Relaxed structures from a DFT study of the reaction O-SiH2I* + NH3 → O-SiH2(NH2)* + HI (co-reactant's ligand exchange; following O-H* + SiH2I2 → O-SiH2I* + HI; the grafted Si is bonded to one O of the surface) on α-cristobalite SiO2(101) with 4.9 single silanols per nm²

They can include metastable forms and reference structures, such as a clean host or a free molecule. Learned potentials proposed many of the starting structures, and made any amorphous part.

A slab (H20INO64Si33), relaxed in r2SCAN+rVV10 with the first 40 atoms held:
119
Lattice="12.8567 0 0 -2.0524 12.6918 0 0 0 25" pbc="T T F"
H 7.08 2.814 6
H 3.353 5.987 6
H -0.375 9.16 6
H 8.755 12.333 6
H 1.73 0.184 6.474
H 10.859 3.357 6.474
H 7.132 6.53 6.474
H 3.405 9.703 6.474
O 5.86 1.102 7.332
O 2.133 4.275 7.332
O 11.262 7.448 7.332
O 7.535 10.621 7.332
Si 6.589 2.542 7.355
Si 2.862 5.715 7.355
Si -0.866 8.888 7.355
Si 8.264 12.061 7.355
Si 2.254 0.295 7.843
O 9.267 0.518 7.774
Si 11.383 3.467 7.843
O 5.539 3.691 7.774
Si 7.656 6.64 7.843
O 1.812 6.864 7.774
Si 3.929 9.813 7.843
O 10.941 10.037 7.774
O 0 2.816 7.898
O 9.129 5.989 7.898
O 5.402 9.162 7.898
O 1.675 12.335 7.898
Si 5.232 0.017 8.345
O 2.383 1.84 8.29
Si 1.505 3.19 8.345
O 11.512 5.013 8.29
Si 10.634 6.363 8.345
O 7.785 8.186 8.29
Si 6.907 9.536 8.345
O 4.058 11.358 8.29
O 7.806 2.577 8.414
O 4.078 5.75 8.414
O 0.351 8.923 8.414
O 9.481 12.096 8.414
Si 10.773 11.235 8.843
Si 9.11 1.721 8.852
O 10.408 2.68 8.862
Si 5.378 4.891 8.853
O 6.68 5.847 8.863
Si 1.651 8.066 8.856
O 2.954 9.02 8.862
O -0.777 12.187 8.868
O 5.254 0.649 9.832
O 1.52 3.829 9.825
O 10.672 7.015 9.818
O 6.919 10.167 9.83
O 5.193 4.309 10.349
O 10.503 10.63 10.314
O 8.965 1.151 10.358
O 1.467 7.506 10.361
O 9.208 5.347 11.207
O 1.777 11.663 11.241
Si 4.599 0.391 11.285
O 0.108 2.161 11.279
Si 0.875 3.587 11.278
Si 9.993 6.761 11.251
O 5.484 8.535 11.301
Si 6.275 9.946 11.29
O 3.587 1.604 11.634
O -0.148 4.787 11.628
O 8.969 7.961 11.588
O 5.283 11.172 11.628
Si 11.059 10.814 11.816
Si 9.439 1.382 11.891
Si 5.68 4.524 11.88
Si 1.941 7.722 11.899
O -0.334 10.16 11.933
O 7.158 3.921 12.117
O 3.408 7.098 12.141
O 10.9 0.761 12.187
O 5.786 6.091 12.245
O -1.652 12.377 12.189
O 9.557 2.952 12.251
O 2.045 9.278 12.304
Si 1.162 10.638 12.346
O 5.761 0.413 12.415
Si 12.467 1.08 12.384
O 2.046 3.612 12.391
Si 8.7 4.314 12.355
O 11.145 6.777 12.387
Si 4.953 7.466 12.406
O 7.459 9.963 12.395
Si 8.759 9.074 12.745
O 8.364 0.632 12.832
Si 3.365 2.747 12.761
O 4.646 3.73 12.839
Si -0.382 5.932 12.752
O 0.887 6.923 12.839
O 10.049 10.055 12.839
Si 5.065 12.301 12.766
O 8.918 5.023 13.81
O 1.213 11.37 13.771
O -0.079 1.648 13.883
O 5.146 8.079 13.898
H 0.862 1.773 14.087
O 2.968 2.087 14.195
H 9.817 4.965 14.164
O -0.749 5.251 14.187
H 8.709 7.419 14.25
H 6.055 8.177 14.209
O 8.45 8.345 14.168
O 4.931 11.591 14.205
H 0.388 11.359 14.356
H -0.226 4.5 14.48
H 3.533 1.399 14.574
H -1.657 10.62 14.997
H 3.126 9.986 15.108
H -1.554 12.24 15.102
N -1.033 11.38 15.249
Si 4.13 10.991 15.476
H -0.847 11.304 16.242
H 5.118 10.492 16.45
I 5 0.145 16.622

A slab (H20INO64Si33), relaxed in r2SCAN+rVV10 with the first 40 atoms held:
119
Lattice="12.8567 0 0 -2.0524 12.6918 0 0 0 25" pbc="T T F"
H 7.08 2.814 6
H 3.353 5.987 6
H -0.375 9.16 6
H 8.755 12.333 6
H 1.73 0.184 6.474
H 10.859 3.357 6.474
H 7.132 6.53 6.474
H 3.405 9.703 6.474
O 5.86 1.102 7.332
O 2.133 4.275 7.332
O 11.262 7.448 7.332
O 7.535 10.621 7.332
Si 6.589 2.542 7.355
Si 2.862 5.715 7.355
Si -0.866 8.888 7.355
Si 8.264 12.061 7.355
Si 2.254 0.295 7.843
O 9.267 0.518 7.774
Si 11.383 3.467 7.843
O 5.539 3.691 7.774
Si 7.656 6.64 7.843
O 1.812 6.864 7.774
Si 3.929 9.813 7.843
O 10.941 10.037 7.774
O 0 2.816 7.898
O 9.129 5.989 7.898
O 5.402 9.162 7.898
O 1.675 12.335 7.898
Si 5.232 0.017 8.345
O 2.383 1.84 8.29
Si 1.505 3.19 8.345
O 11.512 5.013 8.29
Si 10.634 6.363 8.345
O 7.785 8.186 8.29
Si 6.907 9.536 8.345
O 4.058 11.358 8.29
O 7.806 2.577 8.414
O 4.078 5.75 8.414
O 0.351 8.923 8.414
O 9.481 12.096 8.414
Si 10.773 11.237 8.846
Si 9.109 1.721 8.851
O 10.408 2.679 8.862
Si 5.378 4.891 8.853
O 6.68 5.847 8.864
Si 1.65 8.065 8.855
O 2.953 9.02 8.864
O -0.774 12.185 8.867
O 5.255 0.643 9.835
O 1.533 3.834 9.822
O 10.678 7.013 9.818
O 6.924 10.163 9.831
O 5.192 4.309 10.349
O 10.5 10.654 10.326
O 8.948 1.158 10.357
O 1.462 7.49 10.355
O 0.141 2.13 11.246
O 9.217 5.336 11.2
Si 4.616 0.401 11.298
Si 0.89 3.566 11.271
Si 10.003 6.749 11.251
O 5.482 8.534 11.302
Si 6.284 9.94 11.293
O 1.784 11.678 11.28
O 3.607 1.613 11.647
O -0.15 4.755 11.619
O 8.978 7.947 11.59
O 5.295 11.168 11.632
Si 11.065 10.821 11.829
Si 9.445 1.38 11.884
Si 5.683 4.525 11.879
Si 1.938 7.698 11.891
O -0.328 10.158 11.912
O 10.911 0.76 12.137
O 7.161 3.917 12.108
O 3.409 7.081 12.129
O 5.797 6.093 12.241
O -1.647 12.375 12.24
O 9.56 2.947 12.26
O 2.037 9.254 12.297
Si 1.167 10.623 12.345
O 5.784 0.418 12.42
Si 12.471 1.084 12.376
O 2.055 3.612 12.388
Si 8.702 4.309 12.35
O 11.156 6.756 12.387
Si 4.951 7.46 12.401
O 7.471 9.948 12.396
Si -0.378 5.895 12.745
Si 8.772 9.06 12.748
O 8.387 0.622 12.837
Si 3.372 2.753 12.776
O 4.651 3.742 12.846
O 0.885 6.901 12.839
O 10.067 10.034 12.844
Si 5.084 12.297 12.771
O -0.132 1.74 13.845
O 8.912 5.03 13.802
O 1.195 11.32 13.795
O 5.129 8.071 13.896
H 0.784 1.72 14.158
O 2.988 2.098 14.21
H 9.804 4.962 14.168
O -0.725 5.206 14.182
H 8.69 7.384 14.224
H 6.035 8.168 14.216
O 8.475 8.323 14.17
O 4.947 11.584 14.207
H -0.316 4.356 14.377
H 0.654 10.804 14.462
H 3.542 1.399 14.583
H -1.344 9.701 14.861
H -0.07 8.712 15.076
H 3.16 9.97 15.124
N -0.409 9.652 15.254
Si 4.169 10.974 15.486
H -0.498 9.748 16.258
H 5.17 10.455 16.436
I 5.054 0.113 16.661

A slab (H20INO64Si33), relaxed in r2SCAN+rVV10 with the first 40 atoms held:
119
Lattice="12.8567 0 0 -2.0524 12.6918 0 0 0 25" pbc="T T F"
H 7.08 2.814 6
H 3.353 5.987 6
H -0.375 9.16 6
H 8.755 12.333 6
H 1.73 0.184 6.474
H 10.859 3.357 6.474
H 7.132 6.53 6.474
H 3.405 9.703 6.474
O 5.86 1.102 7.332
O 2.133 4.275 7.332
O 11.262 7.448 7.332
O 7.535 10.621 7.332
Si 6.589 2.542 7.355
Si 2.862 5.715 7.355
Si -0.866 8.888 7.355
Si 8.264 12.061 7.355
Si 2.254 0.294 7.843
O 9.266 0.518 7.774
Si 11.383 3.467 7.843
O 5.539 3.691 7.774
Si 7.656 6.64 7.843
O 1.812 6.864 7.774
Si 3.929 9.813 7.843
O 10.942 10.037 7.774
O 0 2.816 7.898
O 9.129 5.989 7.898
O 5.402 9.162 7.898
O 1.675 12.335 7.898
Si 5.232 0.017 8.345
O 2.383 1.84 8.29
Si 1.505 3.19 8.345
O 11.512 5.013 8.29
Si 10.634 6.363 8.345
O 7.785 8.186 8.29
Si 6.907 9.536 8.345
O 4.058 11.358 8.29
O 7.806 2.577 8.414
O 4.078 5.75 8.414
O 0.351 8.923 8.414
O 9.48 12.096 8.414
Si 9.109 1.72 8.849
Si 5.376 4.89 8.846
Si 10.776 11.238 8.847
O 10.407 2.679 8.862
O 6.678 5.846 8.866
Si 1.651 8.065 8.856
O 2.952 9.022 8.864
O -0.773 12.188 8.866
O 5.262 0.643 9.836
O 1.549 3.846 9.816
O 10.642 7.009 9.825
O 6.917 10.165 9.826
O 8.951 1.142 10.348
O 5.174 4.271 10.325
O 10.539 10.668 10.337
O 1.472 7.501 10.36
O 0.144 2.155 11.225
Si 4.64 0.415 11.305
Si 0.898 3.586 11.263
O 9.197 5.402 11.3
Si 10.006 6.804 11.292
Si 6.297 9.978 11.3
O 1.816 11.685 11.307
O 5.472 8.591 11.368
O -0.137 4.773 11.609
O 5.311 11.221 11.609
O 3.624 1.622 11.653
O 9.018 8.024 11.651
Si 5.694 4.509 11.836
Si 11.097 10.86 11.842
Si 9.468 1.393 11.863
Si 1.973 7.677 11.893
O -0.297 10.191 11.953
O 10.93 0.764 12.115
O 7.157 3.867 12.063
O 3.448 7.068 12.105
O 9.59 2.967 12.195
O 5.829 6.079 12.157
O -1.596 12.422 12.225
O 2.064 9.238 12.317
Si 1.211 10.607 12.346
O 5.806 0.453 12.429
Si 12.484 1.11 12.357
O 2.063 3.614 12.385
Si 8.684 4.293 12.361
O 11.199 6.79 12.384
Si 4.996 7.446 12.412
O 7.496 10.028 12.376
O 8.41 0.665 12.841
Si 3.385 2.769 12.772
O 4.66 3.77 12.847
Si -0.358 5.904 12.751
O 0.931 6.878 12.843
Si 8.795 9.158 12.795
Si 5.114 12.335 12.761
O 10.097 10.115 12.865
O -0.142 1.782 13.825
O 1.311 11.344 13.795
O 8.771 4.87 13.881
O 5.302 7.947 13.917
H 0.764 1.75 14.162
O 3.031 2.124 14.221
H 9.644 5.124 14.206
O -0.705 5.191 14.172
O 4.991 11.604 14.192
H -0.404 4.285 14.297
O 8.552 8.509 14.257
H 7.624 8.32 14.443
H 5.544 7.18 14.536
H 3.592 1.421 14.574
H 1.021 10.876 14.581
H 7.018 5.542 14.965
H 5.476 5.034 15.094
H 3.32 9.929 15.188
N 6.101 5.8 15.327
Si 4.295 10.986 15.503
H 6.171 5.824 16.337
H 5.332 10.535 16.447
I 5.1 0.088 16.667

A slab (H17IO64Si33), relaxed in r2SCAN+rVV10 with the first 40 atoms held:
115
Lattice="12.8567 0 0 -2.0524 12.6918 0 0 0 25" pbc="T T F"
H 7.08 2.814 6
H 3.353 5.987 6
H -0.375 9.16 6
H 8.755 12.333 6
H 1.73 0.184 6.474
H 10.859 3.357 6.474
H 7.132 6.53 6.474
H 3.405 9.703 6.474
O 5.86 1.102 7.332
O 2.133 4.275 7.332
O 11.262 7.448 7.332
O 7.535 10.621 7.332
Si 6.589 2.542 7.355
Si 2.862 5.715 7.355
Si -0.866 8.888 7.355
Si 8.264 12.061 7.355
Si 2.254 0.294 7.843
O 9.266 0.518 7.774
Si 11.383 3.467 7.843
O 5.539 3.691 7.774
Si 7.656 6.64 7.843
O 1.812 6.864 7.774
Si 3.929 9.813 7.843
O 10.942 10.037 7.774
O 0 2.816 7.898
O 9.129 5.989 7.898
O 5.402 9.162 7.898
O 1.675 12.335 7.898
Si 5.232 0.017 8.345
O 2.383 1.84 8.29
Si 1.505 3.19 8.345
O 11.512 5.013 8.29
Si 10.634 6.363 8.345
O 7.785 8.186 8.29
Si 6.907 9.536 8.345
O 4.058 11.358 8.29
O 7.806 2.577 8.414
O 4.078 5.75 8.414
O 0.351 8.923 8.414
O 9.48 12.096 8.414
Si 9.109 1.721 8.848
Si 10.771 11.236 8.848
O 10.409 2.678 8.863
Si 5.379 4.893 8.851
O 6.679 5.849 8.863
Si 1.651 8.065 8.858
O 2.952 9.023 8.863
O -0.774 12.183 8.867
O 1.536 3.827 9.826
O 10.672 7.021 9.815
O 6.932 10.175 9.823
O 5.244 0.608 9.856
O 8.938 1.152 10.348
O 5.204 4.305 10.345
O 10.484 10.657 10.325
O 1.48 7.501 10.365
O 0.137 2.127 11.247
O 9.216 5.35 11.202
Si 4.608 0.397 11.324
Si 0.885 3.562 11.273
Si 10.002 6.764 11.252
O 5.453 8.562 11.274
Si 6.274 9.955 11.273
O 1.747 11.691 11.366
O -0.152 4.751 11.616
O 8.975 7.958 11.597
O 5.293 11.198 11.591
O 3.633 1.637 11.668
Si 11.038 10.815 11.835
Si 9.449 1.387 11.866
Si 5.704 4.549 11.867
Si 1.94 7.699 11.909
O -0.36 10.134 11.894
O 10.906 0.747 12.112
O 7.172 3.929 12.118
O 9.576 2.953 12.23
O 5.818 6.121 12.2
O 3.419 7.106 12.164
O -1.645 12.371 12.234
O 2.021 9.259 12.323
Si 12.463 1.073 12.368
O 2.049 3.599 12.396
Si 8.719 4.315 12.351
O 11.161 6.763 12.38
Si 4.969 7.482 12.39
O 7.442 9.959 12.389
Si 1.108 10.593 12.377
O 5.768 0.387 12.465
Si -0.382 5.893 12.746
O 8.38 0.651 12.827
Si 3.393 2.791 12.783
O 4.66 3.791 12.843
O 0.897 6.876 12.835
Si 8.743 9.073 12.75
O 10.028 10.051 12.842
Si 5.105 12.3 12.755
O -0.169 1.73 13.842
O 8.943 5.006 13.811
O 5.213 8.094 13.877
O 0.931 11.174 13.874
H 0.712 1.628 14.223
O 3.062 2.153 14.241
H 9.847 4.962 14.153
O -0.752 5.19 14.169
H 6.137 8.147 14.161
O 8.374 8.342 14.158
O 5.034 11.549 14.183
H 8.732 7.46 14.308
H 1.583 11.702 14.34
H -0.333 4.348 14.372
H 3.763 1.718 14.74
H 3.226 9.888 14.954
Si 4.247 10.846 15.401
H 5.203 10.304 16.38
I 2.974 12.64 16.565

A slab (H19NO64Si33), relaxed in r2SCAN+rVV10 with the first 40 atoms held:
117
Lattice="12.8567 0 0 -2.0524 12.6918 0 0 0 25" pbc="T T F"
H 7.08 2.814 6
H 3.353 5.987 6
H -0.375 9.16 6
H 8.755 12.333 6
H 1.73 0.184 6.474
H 10.859 3.357 6.474
H 7.132 6.53 6.474
H 3.405 9.703 6.474
O 5.86 1.102 7.332
O 2.133 4.275 7.332
O 11.262 7.448 7.332
O 7.535 10.621 7.332
Si 6.589 2.542 7.355
Si 2.862 5.715 7.355
Si -0.866 8.888 7.355
Si 8.264 12.061 7.355
Si 2.254 0.295 7.843
O 9.267 0.518 7.774
Si 11.383 3.467 7.843
O 5.539 3.691 7.774
Si 7.656 6.64 7.843
O 1.812 6.864 7.774
Si 3.929 9.813 7.843
O 10.941 10.037 7.774
O 0 2.816 7.898
O 9.129 5.989 7.898
O 5.402 9.162 7.898
O 1.675 12.335 7.898
Si 5.232 0.017 8.345
O 2.383 1.84 8.29
Si 1.505 3.19 8.345
O 11.512 5.013 8.29
Si 10.634 6.363 8.345
O 7.785 8.186 8.29
Si 6.907 9.536 8.345
O 4.058 11.358 8.29
O 7.806 2.577 8.414
O 4.078 5.75 8.414
O 0.351 8.923 8.414
O 9.481 12.096 8.414
Si 9.108 1.721 8.848
O 10.408 2.678 8.862
Si 5.377 4.891 8.854
O 6.679 5.848 8.864
Si 1.649 8.066 8.853
O 2.955 9.017 8.865
Si 10.777 11.238 8.852
O -0.774 12.189 8.864
O 5.269 0.636 9.833
O 1.537 3.831 9.823
O 10.667 7.01 9.82
O 6.903 10.163 9.834
O 8.936 1.151 10.347
O 10.547 10.671 10.346
O 5.188 4.311 10.351
O 1.442 7.507 10.357
O 0.105 2.142 11.229
O 9.175 5.359 11.209
Si 4.6 0.383 11.276
Si 0.875 3.567 11.265
Si 9.983 6.762 11.254
O 5.467 8.529 11.307
Si 6.261 9.943 11.296
O 1.751 11.666 11.25
O 3.582 1.6 11.587
O -0.155 4.765 11.601
O 8.977 7.975 11.59
O 5.265 11.162 11.649
Si 9.419 1.39 11.874
Si 5.659 4.513 11.889
Si 1.911 7.694 11.895
Si 11.058 10.854 11.872
O -0.329 10.22 12.034
O 10.881 0.766 12.138
O 7.138 3.917 12.134
O 3.382 7.072 12.118
O 9.543 2.96 12.233
O 5.763 6.081 12.263
O 2.031 9.247 12.325
O -1.664 12.415 12.272
O 5.749 0.41 12.415
Si 12.434 1.114 12.374
O 2.034 3.585 12.394
Si 8.681 4.318 12.355
O 11.137 6.748 12.388
Si 4.923 7.452 12.393
O 7.441 9.958 12.401
Si 1.194 10.635 12.38
Si 3.352 2.71 12.744
Si -0.399 5.886 12.745
O 8.351 0.646 12.823
O 4.617 3.715 12.837
O 0.866 6.891 12.838
Si 8.751 9.081 12.754
O 10.027 10.072 12.844
Si 5.058 12.306 12.78
O -0.187 1.812 13.831
O 8.908 5.014 13.814
O 1.354 11.346 13.825
O 5.062 8.074 13.894
O 3.012 1.958 14.149
H 3.321 1.047 14.239
H 0.72 1.768 14.166
H 9.812 4.97 14.155
O -0.744 5.158 14.161
H 5.961 8.192 14.229
O 8.413 8.338 14.162
O 4.917 11.642 14.228
H -0.406 4.264 14.289
H 8.716 7.429 14.266
H 1.967 10.883 14.461
H 3.268 9.12 14.979
N 3.129 10 15.467
Si 4.584 10.931 15.642
H 5.761 10.115 16.017
H 2.622 9.82 16.325
H 4.296 11.946 16.678

A slab (H19NO64Si33), relaxed in r2SCAN+rVV10 with the first 40 atoms held:
117
Lattice="12.8567 0 0 -2.0524 12.6918 0 0 0 25" pbc="T T F"
H 7.08 2.814 6
H 3.353 5.987 6
H -0.375 9.16 6
H 8.755 12.333 6
H 1.73 0.184 6.474
H 10.859 3.357 6.474
H 7.132 6.53 6.474
H 3.405 9.703 6.474
O 5.86 1.102 7.332
O 2.133 4.275 7.332
O 11.262 7.448 7.332
O 7.535 10.621 7.332
Si 6.589 2.542 7.355
Si 2.862 5.715 7.355
Si -0.866 8.888 7.355
Si 8.264 12.061 7.355
Si 2.254 0.295 7.843
O 9.267 0.518 7.774
Si 11.383 3.467 7.843
O 5.539 3.691 7.774
Si 7.656 6.64 7.843
O 1.812 6.864 7.774
Si 3.929 9.813 7.843
O 10.941 10.037 7.774
O 0 2.816 7.898
O 9.129 5.989 7.898
O 5.402 9.162 7.898
O 1.675 12.335 7.898
Si 5.232 0.017 8.345
O 2.383 1.84 8.29
Si 1.505 3.19 8.345
O 11.512 5.013 8.29
Si 10.634 6.363 8.345
O 7.785 8.186 8.29
Si 6.907 9.536 8.345
O 4.058 11.358 8.29
O 7.806 2.577 8.414
O 4.078 5.75 8.414
O 0.351 8.923 8.414
O 9.481 12.096 8.414
Si 9.108 1.722 8.849
Si 1.643 8.063 8.849
Si 10.781 11.239 8.849
O 10.409 2.677 8.862
Si 5.377 4.893 8.858
O 6.68 5.848 8.863
O 2.953 9.013 8.867
O -0.773 12.193 8.864
O 5.271 0.637 9.835
O 1.543 3.838 9.819
O 10.669 7.016 9.816
O 6.913 10.123 9.854
O 1.37 7.486 10.329
O 10.585 10.671 10.348
O 8.938 1.155 10.352
O 5.193 4.324 10.359
O 0.114 2.14 11.21
O 9.199 5.355 11.211
O 1.809 11.623 11.243
Si 4.62 0.361 11.282
Si 0.882 3.565 11.257
Si 10.004 6.759 11.256
Si 6.294 9.908 11.329
O 5.496 8.509 11.397
O 3.582 1.551 11.624
O -0.157 4.747 11.606
O 8.996 7.969 11.606
O 5.308 11.147 11.661
Si 1.924 7.627 11.842
Si 9.434 1.393 11.875
Si 5.665 4.518 11.9
O 3.385 6.963 11.909
Si -1.754 10.872 11.869
O 10.897 0.763 12.13
O 7.15 3.92 12.123
O -0.289 10.235 12.065
O 9.553 2.959 12.246
O 5.756 6.069 12.327
O 2.074 9.184 12.263
O -1.628 12.432 12.262
O 5.768 0.379 12.425
Si 12.45 1.12 12.363
O 2.046 3.573 12.38
Si 8.69 4.32 12.356
O 11.166 6.753 12.379
Si 4.854 7.415 12.421
O 7.478 9.94 12.44
Si 1.258 10.571 12.353
Si 3.357 2.699 12.747
Si -0.384 5.875 12.747
O 8.374 0.639 12.831
O 4.638 3.68 12.831
O 0.901 6.852 12.832
Si 8.817 9.084 12.764
O 10.064 10.104 12.837
Si 5.087 12.292 12.781
O -0.177 1.822 13.817
O 8.904 5.027 13.813
O 1.441 11.246 13.829
O 4.709 7.964 13.915
H 0.73 1.787 14.154
O 2.992 1.994 14.171
H 9.811 5.01 14.151
O -0.752 5.155 14.161
H 8.619 7.401 14.225
O 8.64 8.366 14.215
O 4.912 11.621 14.242
H 3.368 1.122 14.334
H -0.415 4.262 14.3
H 2.265 11.04 14.282
H 5.303 8.584 14.402
H 7.145 9.273 15.272
H 7.047 12.093 15.508
N 6.224 9.576 15.578
Si 5.831 11.254 15.556
H 5.965 9.066 16.411
H 4.996 11.521 16.746

A slab (H19NO64Si33), relaxed in r2SCAN+rVV10 with the first 40 atoms held:
117
Lattice="12.8567 0 0 -2.0524 12.6918 0 0 0 25" pbc="T T F"
H 7.08 2.814 6
H 3.353 5.987 6
H -0.375 9.16 6
H 8.755 12.333 6
H 1.73 0.184 6.474
H 10.859 3.357 6.474
H 7.132 6.53 6.474
H 3.405 9.703 6.474
O 5.86 1.102 7.332
O 2.133 4.275 7.332
O 11.262 7.448 7.332
O 7.535 10.621 7.332
Si 6.589 2.542 7.355
Si 2.862 5.715 7.355
Si -0.866 8.888 7.355
Si 8.264 12.061 7.355
Si 2.254 0.294 7.843
O 9.266 0.518 7.774
Si 11.383 3.467 7.843
O 5.539 3.691 7.774
Si 7.656 6.64 7.843
O 1.812 6.864 7.774
Si 3.929 9.813 7.843
O 10.942 10.037 7.774
O 0 2.816 7.898
O 9.129 5.989 7.898
O 5.402 9.162 7.898
O 1.675 12.335 7.898
Si 5.232 0.017 8.345
O 2.383 1.84 8.29
Si 1.505 3.19 8.345
O 11.512 5.013 8.29
Si 10.634 6.363 8.345
O 7.785 8.186 8.29
Si 6.907 9.536 8.345
O 4.058 11.358 8.29
O 7.806 2.577 8.414
O 4.078 5.75 8.414
O 0.351 8.923 8.414
O 9.48 12.096 8.414
Si 9.108 1.721 8.848
O 10.408 2.678 8.863
Si 5.377 4.891 8.854
O 6.679 5.848 8.864
Si 1.649 8.066 8.853
O 2.954 9.017 8.865
Si 10.777 11.238 8.852
O -0.775 12.19 8.864
O 5.267 0.637 9.833
O 1.537 3.833 9.823
O 10.665 7.011 9.82
O 6.903 10.166 9.833
O 8.936 1.149 10.347
O 10.552 10.669 10.347
O 5.19 4.309 10.351
O 1.443 7.503 10.355
O 0.108 2.146 11.233
O 9.178 5.364 11.215
Si 4.602 0.389 11.278
Si 0.877 3.572 11.266
Si 9.985 6.767 11.256
O 5.469 8.534 11.308
Si 6.262 9.948 11.295
O 1.754 11.672 11.26
O 3.585 1.606 11.591
O -0.153 4.769 11.604
O 8.979 7.98 11.593
O 5.265 11.167 11.651
Si 9.424 1.39 11.872
Si 5.665 4.515 11.887
Si 1.917 7.693 11.891
Si 11.065 10.854 11.872
O -0.322 10.221 12.039
O 10.886 0.764 12.134
O 7.143 3.916 12.132
O 3.388 7.069 12.113
O 9.55 2.96 12.226
O 5.772 6.084 12.255
O 2.04 9.246 12.316
O -1.657 12.416 12.267
O 5.755 0.421 12.413
Si 12.439 1.114 12.374
O 2.037 3.592 12.395
Si 8.686 4.316 12.356
O 11.141 6.756 12.388
Si 4.927 7.452 12.389
O 7.443 9.966 12.399
Si 1.202 10.633 12.384
Si 3.356 2.718 12.745
Si -0.395 5.893 12.745
O 8.357 0.648 12.825
O 4.622 3.722 12.838
O 0.873 6.894 12.839
Si 8.753 9.089 12.754
O 10.032 10.075 12.845
Si 5.061 12.313 12.781
O -0.185 1.804 13.835
O 8.913 5.002 13.82
O 1.367 11.329 13.834
O 5.064 8.068 13.892
H 0.721 1.76 14.17
O 3.016 1.972 14.154
H 9.818 4.957 14.159
O -0.745 5.171 14.164
H 5.962 8.186 14.229
O 8.408 8.353 14.164
O 4.912 11.654 14.231
H 3.342 1.069 14.257
H -0.385 4.288 14.309
H 8.737 7.456 14.288
H 1.985 10.865 14.464
H 3.286 9.099 15.001
N 3.153 9.986 15.479
Si 4.612 10.914 15.638
H 5.797 10.094 15.972
H 2.648 9.821 16.34
H 4.347 11.913 16.696

A slab (H19NO64Si33), relaxed in r2SCAN+rVV10 with the first 40 atoms held:
117
Lattice="12.8567 0 0 -2.0524 12.6918 0 0 0 25" pbc="T T F"
H 7.08 2.814 6
H 3.353 5.987 6
H -0.375 9.16 6
H 8.755 12.333 6
H 1.73 0.184 6.474
H 10.859 3.357 6.474
H 7.132 6.53 6.474
H 3.405 9.703 6.474
O 5.86 1.102 7.332
O 2.133 4.275 7.332
O 11.262 7.448 7.332
O 7.535 10.621 7.332
Si 6.589 2.542 7.355
Si 2.862 5.715 7.355
Si -0.866 8.888 7.355
Si 8.264 12.061 7.355
Si 2.254 0.294 7.843
O 9.266 0.518 7.774
Si 11.383 3.467 7.843
O 5.539 3.691 7.774
Si 7.656 6.64 7.843
O 1.812 6.864 7.774
Si 3.929 9.813 7.843
O 10.942 10.037 7.774
O 0 2.816 7.898
O 9.129 5.989 7.898
O 5.402 9.162 7.898
O 1.675 12.335 7.898
Si 5.232 0.017 8.345
O 2.383 1.84 8.29
Si 1.505 3.19 8.345
O 11.512 5.013 8.29
Si 10.634 6.363 8.345
O 7.785 8.186 8.29
Si 6.907 9.536 8.345
O 4.058 11.358 8.29
O 7.806 2.577 8.414
O 4.078 5.75 8.414
O 0.351 8.923 8.414
O 9.48 12.096 8.414
Si 9.108 1.721 8.848
O 10.408 2.678 8.863
Si 5.377 4.891 8.854
O 6.679 5.848 8.864
Si 1.649 8.066 8.854
O 2.955 9.017 8.865
Si 10.777 11.238 8.852
O -0.774 12.19 8.865
O 5.269 0.636 9.833
O 1.538 3.832 9.823
O 10.667 7.01 9.82
O 6.904 10.164 9.834
O 8.935 1.151 10.347
O 10.549 10.671 10.347
O 5.189 4.31 10.351
O 1.44 7.505 10.356
O 0.112 2.139 11.229
O 9.179 5.358 11.209
Si 4.604 0.382 11.278
Si 0.878 3.566 11.265
Si 9.986 6.762 11.254
O 5.472 8.527 11.308
Si 6.264 9.942 11.297
O 1.758 11.663 11.254
O 3.584 1.597 11.591
O -0.154 4.76 11.604
O 8.979 7.973 11.593
O 5.267 11.16 11.654
Si 9.422 1.389 11.873
Si 5.663 4.512 11.888
Si 1.913 7.69 11.893
Si 11.063 10.852 11.873
O -0.324 10.219 12.035
O 10.886 0.764 12.132
O 7.142 3.915 12.131
O 3.385 7.067 12.11
O 9.548 2.958 12.232
O 5.767 6.079 12.263
O 2.035 9.242 12.325
O -1.66 12.413 12.275
O 5.755 0.413 12.414
Si 12.438 1.112 12.373
O 2.038 3.585 12.394
Si 8.685 4.316 12.354
O 11.141 6.748 12.387
Si 4.924 7.449 12.39
O 7.444 9.958 12.401
Si 1.2 10.631 12.382
Si 3.355 2.71 12.745
Si -0.396 5.885 12.745
O 8.357 0.644 12.825
O 4.622 3.713 12.837
O 0.871 6.887 12.839
Si 8.754 9.081 12.756
O 10.032 10.07 12.845
Si 5.062 12.307 12.782
O -0.188 1.811 13.83
O 8.911 5.01 13.815
O 1.361 11.337 13.829
O 5.056 8.069 13.892
H 3.33 1.053 14.247
H 0.717 1.765 14.17
O 3.016 1.962 14.152
H 9.815 4.965 14.156
O -0.743 5.159 14.163
H 5.952 8.189 14.232
O 8.416 8.342 14.165
O 4.918 11.649 14.233
H -0.404 4.266 14.293
H 8.721 7.433 14.272
H 1.978 10.875 14.463
H 3.277 9.112 14.986
N 3.142 9.994 15.472
Si 4.601 10.92 15.641
H 5.78 10.098 15.992
H 2.636 9.819 16.331
H 4.327 11.925 16.692
